Relaxed structures: Fm-3m CaSe(100) on Pmna PdP2O6(010)

3 cells of CaSe(100) on 1 of PdP2O6(010), with [011] along [001]; the film is strained by −0.1% and −0.9% in the plane and +0.4% along its normal. The learned potential PET-MAD placed the film on the substrate, for up to three pairs of terminations. DFT then relaxed up to 6 Å on each side of the interface, with the rest of the substrate held and the rest of the film rigid, and the same atoms of each slab alone.

The interface (21 Ca, 60 O, 20 P, 10 Pd and 21 Se atoms), relaxed in r2SCAN+rVV10:
132
Lattice="4.148 0 0 0 12.543 0 0 0 60.48" pbc="T T F"
O 3.577 1.114 7.932
O 2.644 5.205 8.005
O 1.051 3.144 8.067
P 0.037 2.129 8.781
P 2.053 4.141 8.812
O 3.125 3.135 9.447
O 0.863 1.599 9.989
O 1.225 4.637 10.034
Pd 0.08 0.106 10.941
Pd 2.007 6.159 10.935
O 2.776 7.687 12.071
O 3.44 11.132 12.079
O 3.34 1.437 12.176
O 2.895 4.84 12.192
O 1.038 3.137 12.507
O 1.035 9.409 12.475
P 4.144 2.166 13.212
P 2.08 4.105 13.215
P 2.069 8.413 13.17
P 0.002 10.401 13.173
O 3.111 3.134 13.946
O 3.108 9.408 13.865
O 0.767 1.421 14.25
O 1.307 4.851 14.25
O 1.307 7.692 14.25
O 0.767 11.122 14.25
Pd 0 0 15.427
Pd 2.074 6.271 15.427
O 3.381 1.421 16.604
O 2.841 4.851 16.604
O 2.841 7.692 16.604
O 3.381 11.122 16.604
O 1.037 3.136 16.952
O 1.037 9.407 16.952
P 0 2.156 17.655
P 2.074 4.116 17.655
P 2.074 8.427 17.655
P 0 10.387 17.655
O 3.111 3.136 18.358
O 3.111 9.407 18.358
O 0.767 1.421 18.706
O 1.307 4.851 18.706
O 1.307 7.692 18.706
O 0.767 11.122 18.706
Pd 0 0 19.883
Pd 2.074 6.271 19.883
O 3.381 1.421 21.06
O 2.841 4.851 21.06
O 2.841 7.692 21.06
O 3.381 11.122 21.06
O 1.037 3.136 21.408
O 1.037 9.407 21.408
P 0 2.156 22.111
P 2.074 4.116 22.111
P 2.074 8.427 22.111
P 0 10.387 22.111
O 3.111 3.136 22.814
O 3.111 9.407 22.814
O 0.767 1.421 23.162
O 1.307 4.851 23.162
O 1.307 7.692 23.162
O 0.767 11.122 23.162
Pd 0 0 24.339
Pd 2.074 6.271 24.339
O 3.399 1.409 25.547
O 2.836 7.692 25.515
O 3.366 11.132 25.514
O 2.832 4.875 25.555
O 1.026 9.413 25.834
O 1.041 3.144 25.879
P 0.012 2.159 26.594
P 2.072 4.124 26.602
P 2.058 8.433 26.56
P 4.139 10.389 26.562
O 3.116 3.139 27.298
O 3.098 9.411 27.269
O 1.265 7.709 27.604
O 0.776 11.115 27.612
O 0.758 1.456 27.684
O 1.329 4.819 27.698
Pd 4.134 12.538 28.844
Pd 2.03 6.306 28.872
O 2.743 7.692 30.093
O 3.349 11.183 30.054
O 0.973 9.445 30.398
P 4.105 10.444 31.134
P 1.985 8.456 31.151
O 3.046 9.455 31.784
O 1.303 7.73 32.244
O 0.631 11.199 32.211
Ca 0.972 7.435 34.488
Ca 0.938 11.605 34.451
Se 3.019 1.194 34.623
Se 3.042 5.309 34.643
Ca 0.958 3.257 34.749
Se 3.027 9.527 34.856
Ca 3.029 1.146 37.572
Ca 3.033 5.366 37.582
Se 0.959 7.433 37.639
Se 0.955 11.625 37.631
Se 0.957 3.256 37.658
Ca 3.031 9.531 37.666
Se 3.031 1.167 40.588
Ca 0.957 3.258 40.588
Se 3.031 5.348 40.588
Ca 0.957 7.439 40.588
Se 3.031 9.529 40.588
Ca 0.957 11.62 40.588
Ca 3.031 1.167 43.56
Se 0.957 3.258 43.56
Ca 3.031 5.348 43.56
Se 0.957 7.439 43.56
Ca 3.031 9.529 43.56
Se 0.957 11.62 43.56
Se 3.031 1.167 46.533
Ca 0.957 3.258 46.533
Se 3.031 5.348 46.533
Ca 0.957 7.439 46.533
Se 3.031 9.529 46.533
Ca 0.957 11.62 46.533
Ca 3.035 1.169 49.514
Se 0.957 3.258 49.477
Ca 3.035 5.35 49.514
Se 0.957 7.439 49.477
Ca 3.035 9.531 49.514
Se 0.957 11.62 49.477
Ca 0.958 3.258 52.377
Ca 0.958 7.439 52.377
Ca 0.958 11.62 52.377
Se 3.032 1.167 52.492
Se 3.032 5.348 52.492
Se 3.032 9.529 52.492

The strained slab of Fm-3m CaSe(100) alone (21 Ca and 21 Se atoms), relaxed in r2SCAN+rVV10:
42
Lattice="4.148 0 0 0 12.543 0 0 0 32" pbc="T T F"
Se 3.032 1.196 7.07
Se 3.033 5.38 7.073
Se 3.033 9.56 7.074
Ca 0.958 3.289 7.186
Ca 0.959 7.47 7.185
Ca 0.957 11.648 7.186
Ca 3.031 1.197 10.043
Ca 3.032 5.379 10.044
Ca 3.032 9.559 10.043
Se 0.957 3.29 10.085
Se 0.957 7.471 10.085
Se 0.957 11.651 10.084
Se 3.033 1.201 13.026
Ca 0.959 3.291 13.026
Se 3.033 5.382 13.026
Ca 0.959 7.472 13.026
Se 3.033 9.563 13.026
Ca 0.959 11.653 13.026
Ca 3.033 1.201 15.998
Se 0.959 3.291 15.998
Ca 3.033 5.382 15.998
Se 0.959 7.472 15.998
Ca 3.033 9.563 15.998
Se 0.959 11.653 15.998
Se 3.033 1.201 18.971
Ca 0.959 3.291 18.971
Se 3.033 5.382 18.971
Ca 0.959 7.472 18.971
Se 3.033 9.563 18.971
Ca 0.959 11.653 18.971
Se 0.959 3.291 21.914
Se 0.959 7.472 21.914
Se 0.959 11.653 21.914
Ca 3.037 1.203 21.952
Ca 3.037 5.384 21.952
Ca 3.037 9.565 21.952
Ca 0.96 3.291 24.815
Ca 0.96 7.472 24.815
Ca 0.96 11.653 24.815
Se 3.034 1.2 24.93
Se 3.034 5.381 24.93
Se 3.034 9.562 24.93
